Relaxed structures: R-3c Fe2O3(0001) on Pbcn AlTaO4(010)

2 cells of Fe2O3(0001) on 2 of AlTaO4(010), with [1-210] along [001]; the film is strained by +3.2% and −4.9% in the plane and +0.8% along its normal. The learned potential PET-MAD placed the film on the substrate, for up to three pairs of terminations. DFT then relaxed up to 6 Å on each side of the interface, with the rest of the substrate held and the rest of the film rigid, and the same atoms of each slab alone.

The interface (16 Al, 40 Fe, 124 O and 16 Ta atoms), relaxed in r2SCAN+rVV10:
196
Lattice="0 4.7488 0 -8.925 0 0 0 0 57.6" pbc="T T F"
O -5.641 2.503 6.673
O -1.179 2.503 6.673
O -7.745 4.622 6.672
O -3.282 4.622 6.672
Al -4.462 1.188 7.034
Al 0 1.188 7.034
Ta -6.694 3.562 7.854
Ta -2.231 3.562 7.854
O -5.427 0.291 8.214
O -0.965 0.291 8.214
O -7.96 2.085 8.213
O -3.498 2.085 8.213
O -5.701 2.721 9.592
O -1.238 2.721 9.592
O -7.687 4.404 9.592
O -3.224 4.404 9.592
Ta -4.463 1.187 9.894
Ta -0.001 1.187 9.894
Al -6.694 3.561 10.96
Al -2.232 3.561 10.96
O -5.65 0.355 11.1
O -1.188 0.355 11.1
O -7.735 2.018 11.099
O -3.273 2.018 11.099
O -5.655 2.737 12.378
O -1.193 2.737 12.378
O -7.732 4.386 12.378
O -3.27 4.386 12.378
Al -6.694 1.187 12.465
Al -2.231 1.187 12.465
Ta -4.463 3.562 13.629
Ta 0 3.562 13.629
O -5.683 0.387 13.843
O -1.221 0.387 13.843
O -7.704 1.987 13.843
O -3.242 1.987 13.843
O -5.473 2.762 15.257
O -1.01 2.762 15.257
O -7.915 4.362 15.257
O -3.452 4.362 15.257
Ta -6.694 1.187 15.47
Ta -2.231 1.187 15.47
Al -4.463 3.562 16.634
Al 0 3.562 16.634
O -5.501 0.363 16.722
O -1.039 0.363 16.722
O -7.886 2.011 16.722
O -3.424 2.011 16.722
O -5.501 2.737 18.007
O -1.039 2.737 18.007
O -7.886 4.386 18.007
O -3.424 4.386 18.007
Al -4.463 1.187 18.095
Al 0 1.187 18.095
Ta -6.694 3.562 19.259
Ta -2.231 3.562 19.259
O -5.473 0.387 19.472
O -1.01 0.387 19.472
O -7.915 1.987 19.472
O -3.452 1.987 19.472
O -5.683 2.762 20.886
O -1.221 2.762 20.886
O -7.704 4.362 20.886
O -3.242 4.362 20.886
Ta -4.463 1.187 21.1
Ta 0 1.187 21.1
Al -6.694 3.562 22.264
Al -2.231 3.562 22.264
O -5.655 0.363 22.351
O -1.193 0.363 22.351
O -7.732 2.011 22.351
O -3.27 2.011 22.351
O -5.654 2.743 23.639
O -1.183 2.744 23.645
O -7.737 4.386 23.645
O -3.281 4.384 23.637
Al -6.708 1.198 23.727
Al -2.221 1.182 23.712
Ta -4.471 3.567 24.889
Ta -0.004 3.578 24.898
O -5.707 0.385 25.097
O -1.23 0.371 25.068
O -7.697 2.015 25.096
O -3.234 2.004 25.062
O -5.397 2.711 26.536
O -3.522 4.426 26.522
O -0.909 2.684 26.57
O -8.035 4.466 26.59
Ta -6.668 1.164 26.728
Ta -2.28 1.25 26.7
O -5.707 0.168 27.945
O -3.301 2.163 27.895
Al -0.028 3.546 27.92
Al -4.433 3.595 27.885
O -1.272 0.196 27.96
O -7.601 2.285 28.034
Fe -2.138 4.472 29.613
O -0.59 3.389 29.699
O -3.911 3.853 29.685
Fe -6.787 2.046 29.777
O -8.214 1.13 30.426
O -2.285 1.297 30.438
O -5.14 1.498 30.362
O -6.77 3.743 30.424
Fe -5.173 4.5 31.046
Fe -0.738 2.12 31.138
Fe -3.675 2.094 31.559
Fe -7.99 4.58 31.792
O -2.098 3.018 32.323
O -5.068 3.086 32.533
O -6.455 0.53 32.62
O -3.759 0.528 32.575
O -0.655 0.69 32.607
O -8.24 2.905 32.607
Fe -6.575 2.23 33.417
Fe -2.163 4.547 33.405
Fe -0.548 2.136 34.05
Fe -5.027 4.541 34.006
O -7.908 1.424 34.839
O -3.446 3.799 34.839
O -2.05 1.249 34.896
O -5.203 1.469 34.875
O -6.512 3.623 34.896
O -0.741 3.844 34.875
Fe -3.598 2.147 35.712
Fe -8.06 4.521 35.712
Fe -6.496 2.204 36.333
Fe -2.033 4.578 36.333
O -3.581 0.727 37.148
O -8.044 3.101 37.148
O -0.428 0.507 37.171
O -6.649 0.553 37.206
O -4.891 2.881 37.171
O -2.187 2.927 37.206
Fe -0.613 2.19 38.025
Fe -5.075 4.565 38.025
Fe -3.531 2.161 38.62
Fe -7.993 4.535 38.62
O -1.958 1.424 39.44
O -6.42 3.799 39.44
O -5.025 1.249 39.497
O -8.178 1.469 39.475
O -0.562 3.623 39.497
O -3.716 3.844 39.475
Fe -6.573 2.147 40.313
Fe -2.11 4.521 40.313
Fe -0.546 2.204 40.934
Fe -5.008 4.578 40.934
O -6.556 0.727 41.748
O -2.094 3.101 41.748
O -3.403 0.507 41.772
O -0.699 0.553 41.806
O -7.866 2.881 41.772
O -5.162 2.927 41.806
Fe -3.588 2.19 42.626
Fe -8.05 4.565 42.626
Fe -6.506 2.161 43.221
Fe -2.043 4.535 43.221
O -4.933 1.424 44.041
O -0.47 3.799 44.041
O -8 1.249 44.098
O -2.228 1.469 44.076
O -3.537 3.623 44.098
O -6.691 3.844 44.076
Fe -0.623 2.147 44.914
Fe -5.085 4.521 44.914
Fe -3.521 2.204 45.535
Fe -7.983 4.578 45.535
O -0.606 0.727 46.349
O -5.069 3.101 46.349
O -6.378 0.507 46.373
O -3.674 0.553 46.407
O -8.137 2.927 46.407
O -1.916 2.881 46.373
Fe -6.557 2.192 47.219
Fe -2.095 4.566 47.219
Fe -0.52 2.158 47.764
Fe -4.983 4.532 47.764
O -2.026 1.264 48.626
O -7.87 1.418 48.612
O -6.489 3.638 48.626
O -3.408 3.792 48.612
O -5.106 1.425 48.678
O -0.644 3.799 48.678
Fe -3.527 2.182 49.645
Fe -7.989 4.557 49.645
Fe -6.454 2.202 49.993
Fe -1.991 4.577 49.993
O -0.463 0.489 50.893
O -6.605 0.587 50.911
O -3.425 0.693 50.883
O -4.925 2.863 50.893
O -2.143 2.961 50.911
O -7.887 3.067 50.883
Fe -0.524 2.251 51.038
Fe -4.986 4.625 51.038

The strained slab of R-3c Fe2O3(0001) alone (40 Fe and 60 O atoms), relaxed in r2SCAN+rVV10:
100
Lattice="0 4.7488 0 -8.925 0 0 0 0 34.56" pbc="T T F"
Fe -6.577 2.099 6.572
Fe -2.114 4.473 6.572
O -8.131 1.312 6.927
O -4.969 1.402 6.899
O -2.181 1.466 6.91
O -3.669 3.687 6.927
O -6.643 3.841 6.91
O -0.506 3.776 6.899
Fe -0.659 2.15 7.828
Fe -5.122 4.525 7.828
Fe -3.584 2.172 8.23
Fe -8.047 4.546 8.23
O -6.475 0.537 9.176
O -3.699 0.551 9.237
O -0.613 0.679 9.213
O -8.161 2.925 9.237
O -2.012 2.911 9.176
O -5.076 3.054 9.213
Fe -6.584 2.187 10.084
Fe -2.122 4.561 10.084
Fe -0.553 2.153 10.679
Fe -5.016 4.527 10.679
O -7.895 1.425 11.498
O -5.19 1.47 11.533
O -3.432 3.799 11.498
O -0.727 3.844 11.533
O -2.036 1.249 11.555
O -6.499 3.623 11.555
Fe -3.584 2.147 12.37
Fe -8.047 4.521 12.37
Fe -6.483 2.204 12.991
Fe -2.02 4.578 12.991
O -0.415 0.507 13.83
O -3.568 0.727 13.806
O -4.877 2.882 13.83
O -8.031 3.102 13.806
O -6.636 0.553 13.864
O -2.174 2.927 13.864
Fe -0.6 2.191 14.684
Fe -5.062 4.565 14.684
Fe -3.518 2.162 15.279
Fe -7.98 4.536 15.279
O -1.945 1.425 16.098
O -8.165 1.47 16.134
O -6.407 3.799 16.098
O -3.702 3.844 16.134
O -5.011 1.249 16.155
O -0.549 3.623 16.155
Fe -6.559 2.147 16.971
Fe -2.097 4.521 16.971
Fe -0.533 2.204 17.592
Fe -4.995 4.578 17.592
O -3.39 0.507 18.43
O -6.543 0.727 18.407
O -7.853 2.882 18.43
O -2.081 3.102 18.407
O -0.686 0.553 18.465
O -5.149 2.927 18.465
Fe -3.575 2.191 19.284
Fe -8.037 4.565 19.284
Fe -6.493 2.162 19.879
Fe -2.03 4.536 19.879
O -4.92 1.425 20.699
O -2.215 1.47 20.735
O -6.677 3.844 20.735
O -0.457 3.799 20.699
O -7.986 1.249 20.756
O -3.524 3.623 20.756
Fe -0.609 2.147 21.572
Fe -5.072 4.521 21.572
Fe -3.508 2.204 22.193
Fe -7.97 4.578 22.193
O -6.365 0.507 23.031
O -0.593 0.727 23.007
O -1.903 2.882 23.031
O -5.056 3.102 23.007
O -3.661 0.553 23.065
O -8.124 2.927 23.065
Fe -6.544 2.192 23.877
Fe -2.081 4.567 23.877
Fe -0.507 2.158 24.422
Fe -4.97 4.533 24.422
O -2.013 1.264 25.285
O -7.857 1.418 25.271
O -5.093 1.425 25.336
O -6.476 3.638 25.285
O -3.394 3.793 25.271
O -0.63 3.8 25.336
Fe -3.514 2.183 26.303
Fe -7.976 4.557 26.303
Fe -6.441 2.203 26.651
Fe -1.978 4.577 26.651
O -3.412 0.693 27.542
O -7.874 3.067 27.542
O -0.45 0.489 27.551
O -6.592 0.587 27.57
O -4.912 2.864 27.551
O -2.13 2.962 27.57
Fe -0.511 2.251 27.697
Fe -4.973 4.625 27.697
